Relaxed point defects in Ag2BeSiSe4 (I-4)

Each is one defect in a periodic cell, named by the atoms that it adds and removes. Nearby atoms may have rearranged, and its site needn't be the most stable one. Unless it was free, the lattice is the bulk crystal's, which may come from another functional.

One interstitial Si atom (Ag12Be6Se24Si7, charge +2), loosely relaxed in r2SCAN:
49
Lattice="-8.8592 2.9531 -5.123 -2.9531 8.8592 5.123 2.9531 8.8592 -5.123" pbc="T T T"
Ag -5.412 9.647 -8.392
Se -7.454 6.947 -6.358
Se -7.395 12.959 -6.395
Se -4.372 10.708 -6.303
Ag -2.966 14.734 -5.157
Ag -8.837 3.038 -5.106
Be -5.875 5.843 -5.098
Ag -2.951 8.832 -5.078
Be -5.954 11.801 -5.124
Be -0.041 11.802 -5.119
Ag -8.912 14.531 -4.99
Se 1.014 7.46 -3.975
Se -4.787 7.367 -3.91
Se -7.079 10.309 -3.906
Se -1.218 10.374 -3.853
Se -4.799 13.288 -3.906
Se -7.075 16.153 -3.888
Se -7.048 4.438 -3.846
Ag -8.88 5.904 -2.582
Ag -2.964 5.924 -2.624
Si -5.94 8.829 -2.58
Ag -3.086 11.774 -2.613
Ag -3.065 17.611 -2.633
Si -5.862 2.975 -2.538
Si -0.094 8.898 -2.542
Ag -8.856 11.699 -2.547
Si -5.922 14.658 -2.489
Se -1.509 13.528 -1.362
Se -4.371 4.138 -1.271
Se -7.424 7.678 -1.268
Se -1.514 7.672 -1.261
Se -4.454 9.972 -1.261
Se -1.631 1.68 -1.247
Se -10.403 9.977 -1.219
Se -7.434 13.52 -1.233
Se -4.472 15.859 -1.214
Be -3.023 8.778 -0.063
Be -8.868 8.863 -0.073
Be -2.983 14.674 -0.078
Ag 0.002 5.9 -0.006
Ag -5.91 11.753 0.009
Se -1.792 4.398 1.206
Se -4.148 7.349 1.234
Se -7.753 10.298 1.243
Se -1.885 10.176 1.312
Se -4.086 13.221 1.27
Si -0.948 13.527 1.526
Si -2.966 5.867 2.494
Si -3.084 11.642 2.609

One interstitial Si atom (Ag12Be6Se24Si7, charge +3, atomic moments summing to 0.7 μB), relaxed in r2SCAN:
49
Lattice="-8.8592 2.9531 -5.123 -2.9531 8.8592 5.123 2.9531 8.8592 -5.123" pbc="T T T"
Ag -5.859 11.828 -10.189
Ag -5.524 9.474 -8.206
Se -7.443 7.002 -6.386
Se -7.37 12.983 -6.372
Se -4.357 10.732 -6.314
Be -5.878 5.889 -5.1
Be -5.921 11.815 -5.113
Be -0.031 11.814 -5.101
Ag -2.969 8.886 -5.026
Ag -8.862 14.44 -4.84
Se -7.052 4.457 -3.861
Se -4.764 7.38 -3.89
Se 1.051 7.45 -3.943
Se -7.058 10.303 -3.935
Se -4.788 13.32 -3.881
Se -7.079 16.197 -3.92
Se -1.189 10.377 -3.824
Si -5.852 2.997 -2.561
Ag -8.843 5.922 -2.553
Ag -2.951 5.897 -2.642
Si -5.916 8.851 -2.573
Ag -8.751 11.753 -2.556
Ag -3.049 11.823 -2.592
Ag -3.021 17.671 -2.637
Si -0.077 8.909 -2.498
Si -5.918 14.72 -2.492
Se -4.352 4.148 -1.27
Se -7.387 7.691 -1.251
Se -1.507 7.661 -1.255
Se -10.344 10.029 -1.253
Se -4.435 10.013 -1.258
Se -1.501 13.599 -1.306
Se -1.6 1.682 -1.193
Se -7.404 13.575 -1.211
Se -4.486 15.956 -1.227
Be -3.024 8.785 -0.075
Be -8.846 8.891 -0.089
Be -3.005 14.788 -0.119
Ag -5.898 5.874 -0.024
Ag -0.023 5.895 0.016
Ag -5.896 11.797 0.031
Se -1.779 4.395 1.249
Se -4.138 7.364 1.234
Se -7.735 10.321 1.236
Se -4.011 13.237 1.267
Se -1.886 10.144 1.356
Si -1.081 13.468 1.408
Si -2.918 5.921 2.505
Si -3.07 11.637 2.651

One interstitial Si atom (Ag12Be6Se24Si7, charge +1, atomic moments summing to 0.6 μB), loosely relaxed in r2SCAN:
49
Lattice="-8.8592 2.9531 -5.123 -2.9531 8.8592 5.123 2.9531 8.8592 -5.123" pbc="T T T"
Ag -5.766 9.941 -8.153
Ag -5.954 14.715 -7.723
Se -7.394 6.923 -6.364
Se -7.424 12.952 -6.402
Se -4.315 10.706 -6.273
Ag -3.035 14.714 -5.178
Be -5.853 5.815 -5.101
Ag -2.872 8.767 -5.1
Be -5.949 11.784 -5.144
Be -0.062 11.848 -5.135
Se 0.84 7.633 -4.124
Se -7.043 4.42 -3.861
Se -4.77 7.356 -3.926
Se -7.083 10.281 -3.937
Se -1.296 10.471 -3.857
Se -4.738 13.171 -3.885
Se -6.934 16.044 -3.914
Si -9.322 16.487 -3.424
Ag -2.905 5.943 -2.66
Si -5.847 2.969 -2.552
Si -5.951 8.803 -2.6
Si -0.155 8.959 -2.589
Ag -8.876 11.642 -2.558
Si -0.028 14.722 -2.611
Ag -3.021 17.622 -2.587
Si -5.887 14.573 -2.531
Ag -3.07 11.77 -2.449
Se -1.608 1.753 -1.255
Se -4.374 4.175 -1.307
Se -7.457 7.669 -1.298
Se -1.534 7.71 -1.267
Se -7.437 13.479 -1.271
Se -1.489 13.563 -1.3
Se -4.456 15.789 -1.254
Se -4.507 9.938 -1.232
Se -10.411 9.961 -1.194
Ag -0.016 5.889 -0.08
Be -2.975 14.68 -0.053
Ag 0.014 0.099 -0.026
Be -3.072 8.753 -0.03
Be -8.868 8.865 -0.036
Ag -0.177 11.594 0.046
Ag -5.908 11.779 0.041
Se -1.792 4.417 1.202
Se -4.188 7.304 1.224
Se -1.919 10.108 1.323
Se -7.729 10.283 1.26
Se -4.069 13.231 1.253
Si -3.034 11.665 2.564

Se in place of one Ag atom (Ag11Be6Se25Si6, charge +1), loosely relaxed in r2SCAN:
48
Lattice="-8.8592 2.9531 -5.123 -2.9531 8.8592 5.123 2.9531 8.8592 -5.123" pbc="T T T"
Se -6.383 14.285 -7.895
Ag -5.906 8.749 -7.687
Si -2.874 11.762 -7.657
Se -4.454 10.641 -6.441
Se -7.399 7.061 -6.305
Se -7.52 12.931 -6.32
Ag -2.965 8.868 -5.166
Be -0.01 11.741 -5.15
Be -5.87 5.952 -5.111
Ag 2.923 8.879 -5.102
Be -5.772 11.818 -5.104
Ag -8.866 8.852 -5.018
Ag -8.905 14.912 -4.961
Se -6.963 4.367 -3.874
Se 1.163 7.341 -3.86
Se -4.707 7.4 -3.863
Se -1.187 10.324 -3.876
Se -6.991 10.389 -3.927
Se -4.702 13.347 -3.924
Se -6.978 16.282 -3.9
Si -0.098 8.764 -2.633
Si -5.84 8.921 -2.561
Ag -8.812 11.79 -2.59
Ag -2.955 11.869 -2.592
Si -5.886 14.775 -2.569
Ag -2.94 17.674 -2.578
Ag -3.012 5.857 -2.54
Si -0.016 14.835 -2.467
Se -7.402 7.786 -1.415
Se -1.489 1.783 -1.281
Se -4.353 10.07 -1.253
Se -7.392 13.632 -1.273
Se -4.439 4.094 -1.16
Se -1.498 7.663 -1.215
Se -10.311 10.061 -1.21
Se -1.51 13.635 -1.239
Se -4.414 15.921 -1.238
Ag -5.959 6.058 -0.121
Be -8.772 8.88 -0.05
Be -2.941 8.889 0.001
Ag -5.862 11.866 -0.028
Be -2.976 14.765 0.012
Se -4.076 7.365 1.22
Se -7.623 10.333 1.228
Se -1.843 4.395 1.327
Se -1.781 10.331 1.273
Se -4.099 13.31 1.286
Si -2.947 11.816 2.576

Se in place of one Be atom (Ag12Be5Se25Si6, charge +1, atomic moments summing to 0.7 μB), relaxed in r2SCAN:
48
Lattice="-8.8592 2.9531 -5.123 -2.9531 8.8592 5.123 2.9531 8.8592 -5.123" pbc="T T T"
Ag -6.073 8.904 -7.773
Ag -5.879 14.83 -7.597
Se -4.056 10.397 -6.712
Se -7.397 7.082 -6.38
Se -7.421 12.899 -6.42
Se -6.363 10.907 -5.533
Be -5.925 5.957 -5.114
Ag -8.789 14.823 -5.065
Be -5.83 17.659 -5.097
Ag -8.868 8.82 -5.049
Ag -2.811 8.811 -5
Ag -2.875 14.49 -4.773
Se 1.149 7.497 -4.03
Se -4.847 7.515 -3.938
Se -5.001 13.314 -3.922
Se -7.028 4.485 -3.838
Se -1.205 10.471 -3.809
Se -7.066 16.321 -3.816
Se -7.465 10.267 -3.312
Si -5.697 3.006 -2.711
Si -0.097 8.845 -2.677
Ag -3.039 6.054 -2.637
Ag -3.157 12.071 -2.64
Si 0.026 14.727 -2.549
Si -5.885 14.829 -2.534
Si -5.952 8.787 -2.402
Ag -9.201 12.144 -2.163
Se -1.478 1.779 -1.3
Se -4.325 4.16 -1.292
Se -1.45 7.664 -1.262
Se -4.335 9.983 -1.311
Se -1.478 13.577 -1.25
Se -4.359 15.975 -1.26
Se -10.298 9.916 -1.205
Se -7.345 13.712 -1.15
Se -7.269 7.534 -1.028
Ag -5.68 11.884 -0.154
Be -2.931 2.926 -0.054
Ag -11.651 11.888 -0.12
Be -2.912 8.835 -0.034
Be -2.922 14.784 -0.038
Se -7.552 10.408 1.035
Se -4.038 7.356 1.249
Se -1.819 10.392 1.189
Se -1.786 4.34 1.289
Se -4.1 13.399 1.27
Ag -5.913 8.874 2.457
Si -2.984 11.859 2.529

Ag in place of one Se atom (Ag13Be6Se23Si6, charge +1), relaxed in r2SCAN:
48
Lattice="-8.8592 2.9531 -5.123 -2.9531 8.8592 5.123 2.9531 8.8592 -5.123" pbc="T T T"
Ag -5.905 14.781 -7.665
Ag -5.763 9.071 -7.463
Se -7.361 7.105 -6.414
Se -7.464 12.973 -6.411
Se -4.289 10.904 -6.065
Be -6.345 11.347 -5.558
Be -5.919 5.904 -5.211
Ag -3 8.708 -5.119
Ag 2.889 8.859 -5.124
Ag -8.853 14.91 -5.079
Be -5.982 17.751 -5.091
Ag -4.762 13.026 -4.222
Se -1.172 10.312 -3.991
Se -7.099 4.464 -3.91
Se -4.822 7.352 -3.874
Se 1.172 7.335 -3.821
Se -7.185 10.352 -3.835
Se -7.076 16.316 -3.791
Si -5.794 14.686 -2.699
Si -5.894 3.069 -2.589
Ag -2.926 5.925 -2.6
Si -5.951 8.851 -2.586
Si -0.059 8.854 -2.631
Ag -2.814 11.733 -2.479
Ag -8.949 11.946 -2.493
Ag -2.969 17.75 -2.505
Se -1.475 1.848 -1.273
Se -1.537 7.744 -1.285
Se -10.345 10.049 -1.253
Se -4.475 10.07 -1.303
Se -7.346 13.637 -1.291
Se -1.518 13.652 -1.32
Se -4.415 15.921 -1.283
Se -4.403 4.18 -1.24
Se -7.437 7.736 -1.209
Ag -0.073 5.892 -0.058
Ag -5.779 6.052 -0.13
Be -2.938 2.973 -0.025
Be -2.975 8.923 -0.045
Ag -5.976 11.812 0.005
Be -2.964 14.783 -0.028
Se -1.809 10.391 1.186
Se -4.123 13.304 1.196
Se -1.816 4.423 1.259
Se -4.089 7.477 1.265
Se -7.764 10.354 1.31
Si -2.949 5.95 2.532
Si -2.951 11.86 2.521

Ag in place of one Se atom (Ag13Be6Se23Si6, charge +3), loosely relaxed in r2SCAN:
48
Lattice="-8.8592 2.9531 -5.123 -2.9531 8.8592 5.123 2.9531 8.8592 -5.123" pbc="T T T"
Si -2.975 11.777 -7.715
Ag -6.059 8.874 -7.596
Ag -5.956 14.65 -7.628
Se -4.359 10.485 -6.371
Se -7.374 7.041 -6.332
Se -7.394 12.872 -6.294
Be -6.146 11.266 -5.528
Be -5.94 5.893 -5.093
Ag -2.911 8.813 -4.895
Ag -5.339 14.36 -4.75
Se -7.08 4.418 -3.854
Se 1.203 7.383 -3.941
Se -1.067 10.309 -3.913
Se -7.143 16.327 -3.884
Se -4.723 7.285 -3.813
Se -7.053 10.369 -3.816
Si -5.852 8.846 -2.597
Si -0.009 8.771 -2.606
Ag -8.931 11.825 -2.568
Ag -2.999 5.753 -2.393
Ag -2.669 11.565 -2.296
Si -6.057 15.051 -2.335
Se -1.586 13.691 -1.374
Se -1.49 1.832 -1.302
Se -1.495 7.683 -1.272
Se -7.473 7.759 -1.296
Se -10.367 10.036 -1.258
Se -7.386 13.604 -1.274
Se -4.455 10.034 -1.231
Se -4.38 16.015 -1.236
Se -4.539 4.008 -1.117
Ag -5.682 6.14 -0.387
Ag -0.005 0.075 -0.051
Ag -0.142 11.916 -0.098
Be -2.886 2.963 -0.021
Ag -0.002 5.917 0.003
Be -2.927 8.891 -0.025
Be -8.889 8.987 0.002
Ag -5.871 11.874 0.037
Be -2.955 14.758 0.034
Se -4.069 7.431 1.218
Se -7.671 10.361 1.228
Se -1.78 10.361 1.223
Se -1.758 4.392 1.264
Se -4.109 13.344 1.275
Si -2.938 5.914 2.503
Ag -5.859 8.891 2.509
Si -2.946 11.832 2.535

Ag in place of one Se atom (Ag13Be6Se23Si6, charge -1), relaxed in r2SCAN:
48
Lattice="-8.8592 2.9531 -5.123 -2.9531 8.8592 5.123 2.9531 8.8592 -5.123" pbc="T T T"
Se -4.532 10.444 -6.865
Ag -5.025 13.988 -6.551
Se -7.554 12.978 -6.419
Se -7.526 7.15 -6.307
Be -5.849 11.712 -5.699
Be -6.034 6 -5.076
Ag 2.912 8.861 -5.115
Ag -3.172 9.132 -5.111
Ag -2.959 14.474 -4.819
Se -6.957 10.521 -3.993
Ag -5.188 13.077 -3.973
Se -6.839 16.137 -3.966
Se -7.1 4.446 -3.855
Se -4.812 7.459 -3.902
Se -1.213 10.404 -3.946
Se 1.141 7.388 -3.805
Ag -8.933 17.239 -2.901
Ag -2.937 12.097 -2.766
Si -5.865 2.892 -2.703
Ag -3.058 5.9 -2.623
Si -0.124 8.887 -2.614
Si -5.91 8.99 -2.619
Ag -8.801 11.888 -2.587
Ag -3.006 17.683 -2.543
Si -5.726 14.736 -2.34
Se -4.376 10.202 -1.39
Se -1.509 1.803 -1.269
Se -4.415 4.05 -1.314
Se -1.626 7.719 -1.322
Se -7.322 7.793 -1.309
Se -10.326 10.074 -1.295
Se -1.535 13.744 -1.289
Se -7.532 13.793 -1.196
Se -4.49 16.138 -0.996
Ag -5.954 11.955 -0.164
Be -8.831 8.864 -0.087
Be -3.026 8.958 -0.091
Be -2.926 2.999 -0.014
Be -2.986 14.896 0.025
Ag -0.106 6.084 0.14
Ag -0.061 11.999 0.085
Se -7.613 10.328 1.117
Se -4.162 7.433 1.186
Se -1.833 10.372 1.234
Se -4.128 13.33 1.213
Se -1.769 4.396 1.343
Si -2.943 5.962 2.486
Si -3.004 11.849 2.553

Ag in place of one Se atom (Ag13Be6Se23Si6, charge -3), loosely relaxed in r2SCAN:
48
Lattice="-8.8592 2.9531 -5.123 -2.9531 8.8592 5.123 2.9531 8.8592 -5.123" pbc="T T T"
Ag -6.278 8.706 -7.866
Ag -6.227 14.686 -7.2
Se -4.504 10.495 -6.7
Se -7.501 7.046 -6.312
Se -7.054 12.867 -5.524
Ag -8.686 14.978 -5.259
Be -6.028 5.912 -5.014
Ag -3.231 8.888 -5.044
Be -5.497 11.313 -4.938
Se -1.208 10.341 -4.098
Se 1.17 7.425 -4.029
Ag -2.573 13.669 -3.997
Se -7.191 4.487 -3.757
Se -7.038 10.044 -3.848
Ag -5.164 13.223 -3.763
Se -7.106 16.592 -3.847
Se -4.818 7.261 -3.727
Ag -3.548 11.205 -3.329
Ag -8.257 12.289 -2.972
Si -5.911 2.97 -2.593
Si 0.251 9.187 -2.616
Si -5.819 15.098 -2.576
Ag -2.802 5.931 -2.51
Si -6.004 8.665 -2.371
Se -10.148 10.173 -1.497
Se -1.429 7.857 -1.378
Se -1.482 13.668 -1.391
Se -1.504 1.813 -1.339
Se -4.444 4.2 -1.291
Se -4.49 9.924 -1.181
Se -7.392 13.944 -1.171
Se -4.413 16.21 -1.116
Se -7.391 7.566 -0.96
Ag -5.894 11.985 -0.278
Be -3.035 2.975 -0.083
Ag -0.208 5.976 -0.077
Be -8.853 9 -0.073
Ag -11.722 11.785 -0.102
Be -2.911 14.868 -0.11
Be -2.895 8.823 -0.041
Se -4.075 7.307 1.128
Se -7.632 10.491 1.134
Se -4.068 13.333 1.146
Se -1.775 10.393 1.167
Se -1.755 4.337 1.301
Ag -5.872 8.842 2.424
Si -2.862 5.967 2.53
Si -2.969 11.816 2.481

Ag in place of one Se atom (Ag13Be6Se23Si6, charge -2, atomic moments summing to 0.6 μB), loosely relaxed in r2SCAN:
48
Lattice="-8.8592 2.9531 -5.123 -2.9531 8.8592 5.123 2.9531 8.8592 -5.123" pbc="T T T"
Ag -6.247 8.743 -7.821
Ag -5.946 14.729 -7.346
Se -4.416 10.406 -6.657
Se -7.466 7.026 -6.313
Se -7.186 12.807 -6.021
Be -5.968 5.902 -5.054
Be -5.607 11.36 -5.106
Be -0.017 11.816 -5.123
Ag -8.794 14.854 -5.094
Ag -3.017 8.947 -4.924
Se 1.166 7.464 -3.98
Ag -5.239 13.34 -4.033
Se -7.066 10.136 -3.873
Ag -2.606 13.722 -3.911
Se -7.15 16.56 -3.89
Se -7.104 4.454 -3.774
Se -4.817 7.334 -3.785
Se -1.165 10.481 -3.757
Ag -3.716 11.276 -3.425
Ag -8.098 12.552 -3.264
Si -5.871 2.923 -2.573
Si -5.807 15.113 -2.601
Ag -2.977 5.849 -2.548
Si 0.06 8.946 -2.537
Si -5.999 8.735 -2.409
Se -10.147 10.184 -1.506
Se -1.504 1.791 -1.279
Se -1.521 7.715 -1.321
Se -1.487 13.664 -1.338
Se -4.453 4.124 -1.196
Se -4.481 9.988 -1.214
Se -7.326 13.904 -1.202
Se -4.393 16.201 -1.106
Se -7.352 7.611 -0.978
Be -8.886 8.986 -0.097
Ag -11.676 11.786 -0.095
Ag -5.891 11.973 -0.131
Be -2.916 14.867 -0.076
Ag -0.142 5.917 -0.001
Be -2.969 8.825 -0.041
Se -4.109 7.287 1.143
Se -7.628 10.433 1.146
Se -1.832 10.33 1.223
Se -4.061 13.354 1.212
Se -1.753 4.353 1.34
Ag -5.854 8.845 2.449
Si -2.982 11.81 2.526
Si -2.874 5.973 2.569

Be in place of one Se atom (Ag12Be7Se23Si6, charge +2), loosely relaxed in r2SCAN:
48
Lattice="-8.8592 2.9531 -5.123 -2.9531 8.8592 5.123 2.9531 8.8592 -5.123" pbc="T T T"
Ag -5.893 8.736 -7.829
Se -7.371 7.038 -6.452
Se -4.394 10.503 -6.499
Se -7.29 12.888 -6.464
Be -6.174 11.237 -5.617
Be -5.821 5.857 -5.326
Ag 2.846 8.901 -5.166
Be -0.111 11.883 -5.13
Ag -3.026 8.963 -4.88
Ag -8.56 14.219 -4.598
Ag -3.898 13.96 -4.485
Se -7.028 4.409 -4.04
Se -6.98 16.254 -4.032
Se -4.713 7.266 -3.947
Se 1.131 7.376 -3.854
Se -7.104 10.262 -3.933
Se -1.162 10.372 -3.839
Si -5.633 14.781 -2.859
Si -5.911 8.744 -2.664
Ag -8.887 11.897 -2.71
Si -5.933 2.965 -2.647
Ag -8.656 5.926 -2.565
Si -0.063 8.839 -2.554
Ag -3.038 11.859 -2.632
Be -2.831 15.117 -2.556
Ag -3.137 5.776 -2.373
Se -7.208 13.636 -1.553
Se -4.491 10.052 -1.398
Se -1.58 1.896 -1.251
Se -10.328 10.091 -1.309
Se -1.613 13.69 -1.314
Se -4.403 16.048 -1.263
Se -7.258 7.65 -1.169
Se -1.556 7.692 -1.238
Se -4.764 4.168 -1.02
Be -3.06 8.943 -0.165
Be -8.819 8.885 -0.148
Ag -5.936 11.862 -0.098
Ag -0.087 5.81 -0.022
Be -3.045 14.83 0.123
Se -4.246 7.17 1.157
Se -2.003 10.33 1.197
Se -7.669 10.368 1.196
Se -1.8 4.334 1.32
Se -4.239 13.368 1.267
Si -2.882 5.9 2.539
Ag -5.808 8.955 2.478
Si -3.048 11.873 2.532

Be in place of one Se atom (Ag12Be7Se23Si6, charge +4), loosely relaxed in r2SCAN:
48
Lattice="-8.8592 2.9531 -5.123 -2.9531 8.8592 5.123 2.9531 8.8592 -5.123" pbc="T T T"
Si -3.023 11.746 -7.756
Ag -6.01 8.826 -7.745
Se -4.353 10.392 -6.45
Se -7.234 12.787 -6.528
Se -7.406 7.065 -6.395
Be -6.122 11.18 -5.61
Be 0.001 11.754 -5.17
Be -6.048 5.866 -5.121
Ag -3.009 8.846 -4.79
Ag -8.557 14.094 -4.773
Se -7.146 16.209 -4.078
Se -7.136 4.362 -3.91
Se -4.81 7.263 -3.876
Se 1.113 7.324 -3.947
Se -1.083 10.258 -3.916
Se -7.1 10.369 -3.876
Ag -9.06 11.822 -2.79
Si -5.967 8.803 -2.652
Ag -8.851 5.903 -2.631
Si -0.042 8.752 -2.572
Be -2.669 15.286 -2.581
Ag -3.127 5.829 -2.369
Ag -2.752 11.461 -2.365
Si -6.305 15.181 -2.333
Se -1.726 13.676 -1.461
Se -7.434 7.662 -1.29
Se -10.333 9.993 -1.291
Se -4.58 10.033 -1.288
Se -7.459 13.597 -1.342
Se -4.422 15.961 -1.347
Se -1.437 1.793 -1.207
Se -4.543 3.944 -1.183
Se -1.567 7.679 -1.238
Ag -5.643 6.067 -0.377
Be -3.007 8.999 -0.201
Be -8.834 8.89 -0.097
Ag -0.04 5.891 0.017
Ag -5.929 11.887 -0.002
Ag -0.022 17.638 -0.031
Be -3.026 14.681 0.171
Se -7.734 10.352 1.126
Se -1.974 10.409 1.14
Se -1.811 4.352 1.211
Se -4.126 7.378 1.32
Se -4.262 13.343 1.32
Si -2.862 5.82 2.533
Ag -5.937 9.144 2.524
Si -3.026 11.871 2.559

Be in place of one Se atom (Ag12Be7Se23Si6, charge -2), relaxed in r2SCAN:
48
Lattice="-8.8592 2.9531 -5.123 -2.9531 8.8592 5.123 2.9531 8.8592 -5.123" pbc="T T T"
Ag -6.265 8.864 -7.798
Ag -6.199 14.462 -7.41
Se -4.455 10.526 -6.577
Se -7.426 7.025 -6.319
Se -6.84 13.094 -5.268
Be -0.081 11.788 -5.17
Be -5.937 5.852 -5.084
Ag -8.862 15.016 -5.086
Ag -3.097 8.878 -5.031
Be -5.431 11.491 -4.879
Ag -3.072 14.38 -4.731
Se 1.081 7.448 -4.043
Se -1.293 10.424 -3.961
Be -5.186 13.468 -3.978
Se -7.124 4.43 -3.813
Se -4.755 7.248 -3.793
Se -6.94 10.146 -3.808
Se -7.133 16.526 -3.772
Ag -3.514 11.951 -3.41
Ag -8.664 11.893 -2.659
Si -5.877 2.926 -2.598
Si 0.217 9.194 -2.596
Si -5.89 14.942 -2.613
Ag -2.766 5.982 -2.516
Si -5.885 8.69 -2.424
Se -10.234 10.012 -1.385
Se -1.576 13.569 -1.448
Se -1.5 1.776 -1.302
Se -4.399 4.158 -1.332
Se -1.354 7.83 -1.296
Se -4.338 9.982 -1.324
Se -7.368 13.718 -1.24
Se -4.458 16.051 -1.176
Se -7.357 7.532 -1.078
Ag -5.823 11.832 -0.165
Be -2.871 8.837 -0.066
Ag -11.746 11.747 -0.051
Be -2.931 14.795 -0.122
Ag -0.077 5.949 -0.002
Be -8.845 8.868 -0.012
Se -4.052 7.316 1.145
Se -7.632 10.385 1.155
Se -1.765 10.353 1.218
Se -4.065 13.293 1.194
Se -1.748 4.306 1.279
Si -2.922 5.861 2.519
Ag -5.879 8.783 2.5
Si -2.956 11.796 2.533

Be in place of one Se atom (Ag12Be7Se23Si6, charge -4), loosely relaxed in r2SCAN:
48
Lattice="-8.8592 2.9531 -5.123 -2.9531 8.8592 5.123 2.9531 8.8592 -5.123" pbc="T T T"
Ag -6.169 8.656 -7.869
Ag -5.936 14.761 -7.511
Se -4.483 10.5 -6.637
Se -7.526 7.009 -6.305
Se -6.597 13.267 -5.513
Be -0.102 11.782 -5.183
Be -6.044 5.847 -5.05
Ag -3.082 8.89 -5.095
Ag -8.681 14.901 -5.035
Be -5.45 11.517 -4.919
Ag -3.176 14.671 -4.317
Be -4.995 13.386 -4.073
Se -1.241 10.368 -3.976
Se -4.856 7.352 -3.857
Se 1.108 7.375 -3.916
Se -7.024 10.248 -3.934
Se -7.174 4.395 -3.813
Se -6.947 16.455 -3.714
Ag -3.516 11.788 -3.498
Ag -2.986 5.854 -2.654
Si -5.64 14.752 -2.693
Si -5.889 2.93 -2.574
Ag -8.604 11.954 -2.598
Ag -3.041 17.552 -2.58
Si -5.957 8.825 -2.496
Si 0.152 9.114 -2.46
Se -1.571 7.728 -1.411
Se -1.47 13.528 -1.351
Se -1.541 1.742 -1.323
Se -4.475 4.169 -1.258
Se -10.208 10.026 -1.343
Se -4.395 10.023 -1.295
Se -7.507 13.81 -1.165
Se -7.288 7.664 -1.089
Se -4.438 15.942 -1.075
Ag -5.934 11.946 -0.284
Ag -0.145 6.023 -0.052
Be -2.928 8.829 -0.084
Be -2.866 14.768 -0.065
Be -8.812 8.881 0.023
Ag -0.013 17.62 -0.027
Se -1.757 10.326 1.189
Se -7.605 10.413 1.189
Se -4.067 13.257 1.183
Se -1.769 4.332 1.258
Se -4.001 7.371 1.25
Si -2.985 11.749 2.51
Si -2.888 5.861 2.574

Be in place of one Se atom (Ag12Be7Se23Si6, charge +1, atomic moments summing to 0.6 μB), loosely relaxed in r2SCAN:
48
Lattice="-8.8592 2.9531 -5.123 -2.9531 8.8592 5.123 2.9531 8.8592 -5.123" pbc="T T T"
Ag -5.93 8.955 -7.662
Se -7.392 7.046 -6.455
Se -7.316 12.872 -6.446
Se -4.307 10.563 -6.333
Be -6.172 11.234 -5.589
Be -5.908 5.841 -5.261
Be -0.106 11.861 -5.125
Ag -2.858 8.733 -4.972
Ag -8.611 14.358 -4.697
Ag -3.994 13.965 -4.621
Se -7.091 4.4 -3.952
Se -4.766 7.292 -3.95
Se 1.1 7.396 -3.884
Se -7.126 10.268 -3.91
Se -7.12 16.382 -3.948
Se -1.232 10.402 -3.815
Si -5.837 14.677 -2.967
Ag -3.144 12.13 -2.751
Ag -8.86 11.999 -2.715
Be -2.798 14.765 -2.659
Si -5.9 2.975 -2.614
Si -5.907 8.777 -2.628
Si -0.088 8.865 -2.577
Ag -3.076 5.816 -2.472
Ag -8.658 5.945 -2.443
Se -4.418 10.072 -1.448
Se -7.328 13.652 -1.416
Se -4.366 15.858 -1.415
Se -1.57 1.865 -1.252
Se -10.238 10.134 -1.349
Se -1.545 7.692 -1.242
Se -1.424 13.671 -1.205
Se -4.658 4.196 -1.099
Se -7.241 7.68 -1.099
Be -8.853 8.901 -0.089
Be -3.07 8.908 -0.146
Ag -5.942 11.81 -0.148
Ag -0.099 5.803 -0.017
Be -2.994 14.791 0.06
Se -4.178 7.168 1.168
Se -1.997 10.339 1.176
Se -7.669 10.355 1.232
Se -4.214 13.335 1.211
Se -1.778 4.314 1.342
Ag -5.801 8.882 2.503
Si -3.053 11.863 2.527
Si -2.825 5.925 2.556
Ag -3.024 8.848 5.051

Be in place of one Se atom (Ag12Be7Se23Si6, charge +3, atomic moments summing to 0.5 μB), loosely relaxed in r2SCAN:
48
Lattice="-8.8592 2.9531 -5.123 -2.9531 8.8592 5.123 2.9531 8.8592 -5.123" pbc="T T T"
Si -3.015 11.765 -7.775
Ag -5.948 8.859 -7.684
Se -7.299 12.831 -6.486
Se -7.416 7.064 -6.42
Se -4.345 10.484 -6.397
Be -6.15 11.229 -5.595
Be -5.987 5.867 -5.207
Be -0.004 11.75 -5.167
Ag -2.998 8.828 -4.845
Ag -8.598 14.264 -4.775
Se -7.147 16.268 -3.972
Se -7.11 4.385 -3.943
Se -4.814 7.278 -3.902
Se 1.103 7.313 -3.885
Se -7.119 10.345 -3.889
Se -1.12 10.281 -3.899
Si -5.973 8.797 -2.655
Ag -8.993 11.917 -2.72
Si -5.994 14.752 -2.714
Ag -8.84 5.87 -2.615
Si -0.056 8.776 -2.568
Ag -3.113 5.839 -2.417
Ag -2.798 11.533 -2.369
Be -2.621 15.308 -2.413
Se -7.436 13.616 -1.359
Se -1.645 13.666 -1.37
Se -7.445 7.658 -1.293
Se -10.312 10.024 -1.328
Se -4.576 10.025 -1.293
Se -4.441 15.925 -1.341
Se -1.444 1.785 -1.21
Se -4.517 3.97 -1.208
Se -1.577 7.68 -1.241
Ag -5.728 6.016 -0.337
Be -3.03 8.977 -0.181
Be -8.896 8.844 -0.085
Ag -5.982 11.882 -0.062
Ag -0.044 5.879 -0.008
Ag -0.026 17.613 -0.002
Be -3.084 14.745 0.16
Se -7.762 10.339 1.126
Se -1.971 10.379 1.144
Se -1.804 4.343 1.212
Se -4.161 7.339 1.336
Se -4.268 13.317 1.281
Si -2.851 5.822 2.537
Si -3.035 11.86 2.537
Ag -6.041 9.138 2.63
